Relaxed surfaces of Ag3As2O7 (Pnma)

Miller indices refer to the conventional cell with roughly a = 6.1 Å, b = 14.3 Å, c = 8.0 Å. A slab's termination, or an adsorbate's site, needn't be the most stable one. Unless it was free, the lattice is the bulk crystal's, which may come from another functional.

A (011) slab (24 Ag, 16 As and 56 O atoms, net moment 6.8 μB), relaxed in r2SCAN:
96
Lattice="6.0471 0 0 0 16.3748 0 0 0 28.3023" pbc="T T F"
O 0.844 1.629 7.289
O 2.18 9.816 7.289
O 4.397 0.368 7.82
O 4.674 8.555 7.82
Ag 1.766 3.268 8.343
Ag 1.258 11.455 8.343
As 5.907 0.84 8.357
As 3.164 9.027 8.357
O 2.289 7.527 8.837
O 0.734 15.714 8.837
O 4.56 5.89 9.181
O 4.511 14.077 9.181
Ag 5.278 3.831 9.522
Ag 3.793 12.018 9.522
Ag 5.654 7.821 9.584
Ag 3.417 16.008 9.584
O 1.917 4.979 9.654
O 1.107 13.166 9.654
O 5.769 1.703 9.835
As 3.012 6.23 9.791
O 3.302 9.89 9.835
As 0.012 14.417 9.791
O 2.782 1.692 9.979
O 0.242 9.88 9.979
O 3.109 6.847 11.364
O 5.962 15.034 11.364
As 2.971 2.415 11.488
O 3.995 3.727 11.543
O 0.085 6.945 11.548
As 0.052 10.603 11.488
O 5.076 11.914 11.543
O 2.938 15.133 11.548
Ag 0.373 0.805 11.754
Ag 2.65 8.993 11.754
Ag 0.712 4.816 11.895
Ag 2.312 13.004 11.895
O 1.442 2.733 12.15
O 1.582 10.921 12.15
O 3.779 1.206 12.509
O 5.292 9.393 12.509
As 6.034 7.853 12.982
As 3.036 16.041 12.982
Ag 3.656 5.446 13.064
Ag 5.414 13.633 13.064
O 1.482 0.031 13.541
O 1.542 8.219 13.541
O 4.958 7.235 14.09
O 4.113 15.423 14.09
O 1.089 5.223 14.212
O 1.935 13.41 14.212
O 4.505 4.239 14.762
O 4.565 12.427 14.762
Ag 2.391 7.012 15.238
Ag 0.633 15.2 15.238
As 0.013 4.605 15.321
As 3.011 12.792 15.321
O 0.755 3.065 15.793
O 2.268 11.253 15.793
O 4.465 1.537 16.152
O 4.605 9.725 16.152
Ag 5.335 7.642 16.407
Ag 3.735 15.829 16.407
Ag 3.397 3.465 16.548
Ag 5.674 11.653 16.548
O 0.971 0.544 16.759
As 5.995 1.855 16.814
O 5.962 5.513 16.755
O 2.052 8.731 16.759
As 3.076 10.043 16.814
O 3.109 13.7 16.755
O 2.938 5.611 16.939
O 0.085 13.799 16.939
O 5.805 2.578 18.323
O 3.266 10.766 18.323
O 2.745 2.568 18.468
As 3.035 6.228 18.511
O 0.278 10.755 18.468
As 6.035 14.416 18.511
O 4.131 7.479 18.649
O 4.94 15.666 18.649
Ag 0.393 4.637 18.718
Ag 2.63 12.824 18.718
Ag 2.254 0.44 18.781
Ag 0.769 8.627 18.781
O 1.487 6.568 19.121
O 1.536 14.756 19.121
O 3.758 4.931 19.465
O 5.313 13.119 19.465
As 2.883 3.431 19.946
As 0.14 11.618 19.946
Ag 4.789 1.003 19.959
Ag 4.281 9.19 19.959
O 1.373 3.903 20.482
O 1.65 12.091 20.482
O 3.867 2.642 21.014
O 5.203 10.83 21.014

A (001) slab (24 Ag, 16 As and 56 O atoms, net moment 3.6 μB), relaxed in r2SCAN:
96
Lattice="6.0471 0 0 0 14.2828 0 0 0 31.4052" pbc="T T F"
O 4.234 2.107 7.356
O 4.234 5.035 7.356
O 0.72 0.82 7.466
O 0.72 6.322 7.466
O 0.56 3.571 7.788
As 5.765 2.014 8.019
As 5.765 5.127 8.019
Ag 3.227 3.571 8.551
Ag 1.561 7.316 9.171
Ag 1.561 14.108 9.171
O 5.613 1.921 9.74
O 5.613 5.22 9.74
O 2.603 1.965 9.892
O 2.603 5.177 9.892
Ag 5.065 7.189 10.413
Ag 5.065 14.236 10.413
Ag 0.13 3.571 11.038
O 4.381 9.126 11.066
O 4.381 12.299 11.066
O 1.72 8.129 11.16
O 1.72 13.295 11.16
As 2.729 2.027 11.564
As 2.729 5.114 11.564
O 2.165 10.712 11.584
As 2.891 9.113 11.848
As 2.891 12.311 11.848
O 3.491 3.571 11.98
O 3.759 0.901 12.229
O 3.759 6.24 12.229
Ag 5.704 10.712 12.245
O 1.171 2.044 12.254
O 1.171 5.097 12.254
Ag 0.566 0.111 13.074
Ag 0.566 7.03 13.074
O 2.973 8.944 13.523
O 2.973 12.48 13.523
O 5.956 8.99 13.8
O 5.956 12.434 13.8
Ag 3.772 0.18 14.377
Ag 3.772 6.961 14.377
Ag 2.494 10.712 14.868
O 1.206 0.895 15.229
O 4.663 2.065 15.241
O 4.663 5.076 15.241
O 1.206 6.246 15.229
As 5.89 9.143 15.477
As 5.89 12.281 15.477
O 0.942 3.571 15.639
O 5.105 10.712 15.766
As 0.157 2.002 15.928
As 0.157 5.139 15.928
O 4.841 8.037 16.177
O 1.384 9.207 16.165
O 1.384 12.217 16.165
O 4.841 13.388 16.177
Ag 3.553 3.571 16.537
Ag 2.275 7.322 17.028
Ag 2.275 14.102 17.028
O 0.091 1.848 17.605
O 0.091 5.293 17.605
O 3.074 1.802 17.882
O 3.074 5.339 17.882
Ag 5.481 7.252 18.331
Ag 5.481 14.172 18.331
Ag 0.343 3.571 19.16
O 2.288 8.043 19.177
O 4.876 9.186 19.151
O 4.876 12.239 19.151
O 2.288 13.381 19.177
O 2.556 10.712 19.425
As 3.156 1.972 19.557
As 3.156 5.17 19.557
O 3.882 3.571 19.821
As 3.318 9.169 19.841
As 3.318 12.256 19.841
O 4.327 0.987 20.245
O 4.327 6.154 20.245
O 1.666 1.984 20.339
O 1.666 5.157 20.339
Ag 5.918 10.712 20.367
Ag 0.982 0.047 20.993
Ag 0.982 7.094 20.993
O 3.444 9.106 21.514
O 3.444 12.318 21.514
O 0.434 9.062 21.665
O 0.434 12.362 21.665
Ag 4.486 0.175 22.234
Ag 4.486 6.967 22.234
Ag 2.82 10.712 22.855
As 0.283 9.155 23.386
As 0.283 12.269 23.386
O 5.487 10.712 23.618
O 5.327 7.961 23.939
O 5.327 13.463 23.939
O 1.813 9.248 24.049
O 1.813 12.176 24.049

A (100) slab (24 Ag, 16 As and 56 O atoms, net moment 4.2 μB), relaxed in r2SCAN:
96
Lattice="8.0084 0 0 0 14.2828 0 0 0 28.7699" pbc="T T F"
O 0.537 3.571 7.909
O 1.202 0.867 7.951
O 1.202 6.274 7.951
O 6.551 1.699 8.267
O 6.551 5.442 8.267
As 0.18 1.986 8.618
Ag 5.299 3.571 8.594
As 0.18 5.156 8.618
Ag 5.856 7.234 9.273
Ag 5.856 14.19 9.273
Ag 1.88 7.517 9.548
Ag 1.88 13.907 9.548
O 3.764 0.894 10.212
O 3.764 6.248 10.212
O 5.231 9.056 10.206
O 5.231 12.368 10.206
O 0.434 2.066 10.296
O 0.434 5.076 10.296
O 3.902 3.571 10.585
O 2.464 9.082 10.905
O 2.464 12.342 10.905
Ag 7.198 3.571 11.092
As 4.191 1.99 11.365
As 4.191 5.151 11.365
As 4.089 9.119 11.407
As 4.089 12.305 11.407
Ag 1 10.712 11.607
O 5.873 1.98 11.652
O 5.873 5.161 11.652
Ag 6.756 7.17 12.041
Ag 6.756 14.254 12.041
O 4.22 10.712 12.203
O 4.378 8.045 12.689
O 7.563 9.156 12.65
O 7.563 12.268 12.65
O 4.378 13.38 12.689
O 3.38 2.008 12.839
O 3.38 5.133 12.839
Ag 2.544 0.105 13.382
O 0.529 0.954 13.447
O 0.529 6.187 13.447
Ag 2.544 7.036 13.382
O 0.052 3.571 13.814
O 1.869 8.936 14.149
O 1.869 12.488 14.149
Ag 4.598 3.571 14.18
As 0.185 9.125 14.208
As 0.185 12.299 14.208
O 6.14 1.795 14.621
As 7.823 1.984 14.562
As 7.823 5.158 14.562
O 6.14 5.347 14.621
Ag 3.411 10.712 14.59
O 7.956 10.712 14.956
O 7.48 8.096 15.323
O 7.48 13.328 15.323
Ag 5.465 7.247 15.387
Ag 5.465 14.177 15.387
O 4.629 9.149 15.931
O 4.629 12.275 15.931
O 3.631 0.903 16.081
O 0.445 2.015 16.119
O 0.445 5.127 16.119
O 3.631 6.238 16.081
O 3.789 3.571 16.567
Ag 1.253 0.029 16.728
Ag 1.253 7.113 16.728
O 2.135 9.122 17.118
O 2.135 12.302 17.118
Ag 7.008 3.571 17.163
As 3.919 1.978 17.363
As 3.919 5.164 17.363
As 3.818 9.132 17.405
As 3.818 12.292 17.405
Ag 0.81 10.712 17.678
O 5.545 1.94 17.865
O 5.545 5.201 17.865
O 4.106 10.712 18.185
O 7.574 9.207 18.474
O 7.574 12.217 18.474
O 2.777 1.915 18.564
O 2.777 5.227 18.564
O 4.245 8.035 18.558
O 4.245 13.389 18.558
Ag 6.129 0.376 19.221
Ag 6.129 6.766 19.221
Ag 2.153 0.093 19.497
Ag 2.153 7.049 19.497
As 7.829 9.127 20.152
Ag 2.709 10.712 20.176
As 7.829 12.297 20.152
O 1.458 8.841 20.503
O 1.458 12.584 20.503
O 6.806 8.008 20.819
O 6.806 13.416 20.819
O 7.472 10.712 20.861

A (010) slab (12 Ag, 8 As and 28 O atoms, net moment 3.8 μB), relaxed in r2SCAN:
48
Lattice="6.0471 0 0 0 8.0084 0 0 0 28.3065" pbc="T T F"
O 0.838 0.093 7.655
O 3.862 3.911 7.655
Ag 4.373 5.88 8.114
Ag 1.349 6.133 8.114
As 5.994 0.584 8.965
As 2.97 3.42 8.965
O 1.505 4.297 9.033
O 4.528 7.716 9.033
O 2.52 1.837 9.171
O 5.544 2.168 9.171
O 0.796 0.038 10.466
O 3.819 3.966 10.466
Ag 3.455 0.693 10.682
Ag 0.431 3.312 10.682
As 0.114 0.247 12.096
As 3.138 3.757 12.096
O 1.601 4.483 12.064
O 4.625 7.53 12.064
O 6.02 1.921 12.334
O 2.997 2.083 12.334
O 4.211 4.488 13.131
O 1.187 7.524 13.131
Ag 0.635 5.334 13.92
Ag 3.658 6.678 13.92
Ag 2.389 1.33 14.386
Ag 5.412 2.674 14.386
O 4.86 0.484 15.175
O 1.837 3.52 15.175
O 3.05 5.925 15.973
O 0.027 6.088 15.973
O 1.422 0.479 16.243
O 4.446 3.525 16.243
As 2.909 4.252 16.21
As 5.933 7.761 16.21
Ag 5.616 4.697 17.624
Ag 2.592 7.316 17.624
O 2.228 4.043 17.84
O 5.251 7.97 17.84
O 0.503 5.841 19.135
O 3.527 6.172 19.135
O 1.519 0.293 19.273
O 4.543 3.712 19.273
As 3.077 4.588 19.342
As 0.054 7.424 19.342
Ag 4.698 1.875 20.192
Ag 1.674 2.129 20.192
O 2.185 4.097 20.652
O 5.209 7.916 20.652
